Relaxed structures: AgInTe2

In AgInTe2, one In atom in 8 was replaced by Zn, Cd or Pb. All runs used one cell of 32 atoms, in which the atoms and the lattice relaxed.

Zn substituting for In in AgInTe2 (Pna21), 1 in 8, relaxed in r2SCAN:
32
Lattice="-7.8169 -0.0112 -7.5218 7.8087 0.0107 -7.5131 -0.0086 -9.1259 7.5171" pbc="T T T"
Ag -0.669 -1.184 -11.264
Te -3.292 -1.198 -10.316
Te 0.603 -3.389 -10.163
Ag 0.653 -7.961 -7.504
Zn 0.594 -3.418 -7.501
In -3.229 -1.166 -7.482
In 4.471 -1.195 -7.472
Te -0.549 -5.626 -6.601
Te 3.096 -3.453 -6.589
Te -0.582 -1.222 -6.596
Te -4.561 -3.469 -6.531
Te 7.135 -1.088 -6.53
In -0.617 -5.7 -3.807
Ag 3.199 -3.423 -3.826
Ag -0.698 -1.13 -3.836
In -4.53 -7.98 -3.736
In 3.283 -7.975 -3.739
Ag -4.669 -3.432 -3.745
Te 0.631 -8.016 -2.783
Te -3.254 -5.663 -2.78
Te 4.544 -5.651 -2.777
Te 0.609 -3.378 -2.788
Te -3.28 -1.193 -2.796
Ag 0.663 -8.033 0.019
Ag 4.658 -5.687 0.015
Ag -3.248 -5.647 0.021
In 0.607 -3.417 0.03
Te -4.529 -7.962 0.95
Te 3.287 -7.929 0.961
Te -0.636 -5.748 0.98
In -0.593 -5.66 3.809
Te 0.634 -8.027 4.736

Zn substituting for In in AgInTe2 (Pna21), 1 in 8, relaxed in PBEsol:
32
Lattice="-7.7512 -0.0091 -7.4376 7.7429 0.0089 -7.4288 -0.0063 -8.9991 7.4331" pbc="T T T"
Ag -0.663 -1.163 -11.134
Te -3.243 -1.204 -10.22
Te 0.62 -3.318 -10.059
Ag 0.647 -7.854 -7.422
Zn 0.597 -3.369 -7.419
In 4.441 -1.181 -7.388
In -3.196 -1.149 -7.398
Te -0.559 -5.561 -6.554
Te 3.072 -3.431 -6.498
Te -0.558 -1.188 -6.506
Te -4.51 -3.443 -6.437
Te 7.088 -1.051 -6.433
In -0.617 -5.621 -3.768
Ag 3.176 -3.377 -3.777
Ag -0.689 -1.116 -3.789
In -4.497 -7.868 -3.695
In 3.251 -7.867 -3.698
Ag -4.623 -3.383 -3.701
Te 0.627 -3.308 -2.778
Te -3.231 -1.2 -2.785
Te 0.615 -7.926 -2.73
Te -3.236 -5.558 -2.728
Te 4.495 -5.551 -2.725
Ag 0.662 -7.913 0.02
Ag -3.222 -5.574 0.021
Ag 4.614 -5.609 0.015
In 0.607 -3.369 0.029
Te -4.513 -7.829 0.918
Te 3.241 -7.798 0.929
Te -0.653 -5.691 0.949
In -0.592 -5.58 3.764
Te 0.617 -7.94 4.702

Cd substituting for In in AgInTe2 (Pna21), 1 in 8, relaxed in r2SCAN:
32
Lattice="-7.865 -0.0082 -7.5534 7.8579 0.0086 -7.5458 -0.0061 -9.1551 7.5498" pbc="T T T"
Ag -0.697 -1.152 -11.357
Te 0.616 -3.389 -10.363
Te -3.302 -1.178 -10.347
Ag 0.674 -7.987 -7.552
Cd 0.608 -3.425 -7.535
In 4.531 -1.191 -7.504
In -3.279 -1.127 -7.511
Te -0.642 -5.759 -6.569
Te -4.584 -3.466 -6.6
Te 7.203 -1.087 -6.591
Te 3.263 -3.471 -6.547
Te -0.667 -1.107 -6.546
In -4.559 -8.005 -3.751
In -0.635 -5.745 -3.781
Ag -4.66 -3.455 -3.81
Ag 3.242 -3.436 -3.774
Ag -0.719 -1.122 -3.775
In 3.306 -8.001 -3.748
Te 0.649 -8.058 -2.787
Te -3.284 -5.684 -2.784
Te 4.596 -5.69 -2.782
Te 0.615 -3.401 -2.815
Te -3.324 -1.201 -2.798
Ag 0.676 -8.053 0.004
Ag -3.234 -5.693 0.014
Ag 4.634 -5.733 0.013
In 0.618 -3.425 0.012
Te -4.578 -7.959 0.969
Te 3.288 -7.985 0.974
Te -0.617 -5.767 0.955
In -0.601 -5.689 3.784
Te 0.65 -8.033 4.757

Cd substituting for In in AgInTe2 (Pna21), 1 in 8, relaxed in PBEsol:
32
Lattice="-7.7945 -0.0063 -7.4677 7.7872 0.0065 -7.46 -0.0038 -9.0297 7.464" pbc="T T T"
Ag -0.687 -1.134 -11.225
Te 0.633 -3.318 -10.25
Te -3.249 -1.186 -10.25
Ag 0.669 -7.882 -7.463
Cd 0.608 -3.378 -7.45
In 4.492 -1.179 -7.42
In -3.24 -1.114 -7.426
Te -0.65 -5.691 -6.523
Te 3.23 -3.451 -6.456
Te -4.529 -3.444 -6.505
Te -0.639 -1.08 -6.456
Te 7.147 -1.052 -6.494
Ag -4.612 -3.405 -3.767
In -4.522 -7.895 -3.708
In 3.272 -7.893 -3.708
In -0.633 -5.663 -3.742
Ag 3.217 -3.39 -3.726
Ag -0.708 -1.105 -3.729
Te 0.632 -3.328 -2.805
Te -3.273 -1.208 -2.788
Te 0.631 -7.969 -2.737
Te -3.266 -5.579 -2.734
Te 4.543 -5.589 -2.73
Ag 0.672 -7.936 0.003
Ag 4.588 -5.659 0.014
Ag -3.206 -5.617 0.013
In 0.617 -3.378 0.011
Te 3.239 -7.856 0.942
Te -4.553 -7.829 0.935
Te -0.633 -5.71 0.926
In -0.599 -5.608 3.742
Te 0.632 -7.946 4.725

Pb substituting for In in AgInTe2 (Pna21), 1 in 8, spin-polarized, relaxed in r2SCAN:
32
Lattice="-7.9451 0.0003 -7.5702 7.9414 -0.0127 -7.5664 0.0094 -9.1954 7.5607" pbc="T T T"
Ag -0.748 -1.132 -11.405
Te 0.617 -3.428 -10.576
Te -3.346 -1.17 -10.365
Ag 0.728 -8.024 -7.598
Pb 0.647 -3.423 -7.545
In 4.635 -1.161 -7.526
In -3.387 -1.103 -7.535
Te -4.642 -3.468 -6.645
Te 7.308 -1.104 -6.632
Te -0.707 -5.892 -6.532
Te 3.48 -3.499 -6.503
Te -0.785 -0.988 -6.491
In 3.353 -8.054 -3.752
In -4.591 -8.041 -3.768
Ag -4.67 -3.484 -3.844
In -0.634 -5.803 -3.72
Ag 3.274 -3.473 -3.713
Ag -0.75 -1.138 -3.697
Te 0.688 -8.12 -2.807
Te -3.307 -5.72 -2.806
Te 4.677 -5.748 -2.812
Te 0.62 -3.438 -2.825
Te -3.387 -1.202 -2.792
Ag 0.737 -8.106 -0.017
Ag -3.215 -5.75 -0.01
Ag 4.662 -5.755 -0.007
In 0.626 -3.438 0.012
Te -0.585 -5.808 0.913
Te -4.62 -7.969 0.982
Te 3.346 -8.04 0.97
In -0.62 -5.777 3.738
Te 0.689 -8.068 4.745

Pb substituting for In in AgInTe2 (Pna21), 1 in 8, spin-polarized, relaxed in PBEsol:
32
Lattice="-7.8682 0.0013 -7.4787 7.8708 -0.0091 -7.4815 0.0047 -9.0764 7.4753" pbc="T T T"
Ag -0.728 -1.119 -11.263
Te 0.648 -3.357 -10.472
Te -3.287 -1.179 -10.268
Ag 0.723 -7.935 -7.504
Pb 0.628 -3.385 -7.461
In -3.342 -1.091 -7.448
In 4.583 -1.141 -7.444
Te -0.717 -5.851 -6.475
Te -4.584 -3.445 -6.54
Te 7.241 -1.065 -6.533
Te 3.435 -3.468 -6.417
Te -0.753 -0.949 -6.4
Ag -4.611 -3.431 -3.787
In -4.548 -7.935 -3.721
In 3.322 -7.944 -3.711
In -0.628 -5.726 -3.674
Ag 3.245 -3.423 -3.674
Ag -0.726 -1.125 -3.658
Te 0.673 -8.039 -2.755
Te -3.285 -5.619 -2.75
Te 4.62 -5.64 -2.759
Te 0.638 -3.368 -2.808
Te -3.321 -1.205 -2.784
Ag 0.725 -7.986 -0.012
Ag -3.204 -5.667 -0.002
Ag 4.619 -5.671 -0.004
In 0.618 -3.394 0.019
Te 3.291 -7.901 0.937
Te -4.595 -7.843 0.95
Te -0.615 -5.755 0.887
In -0.62 -5.701 3.702
Te 0.67 -7.988 4.712
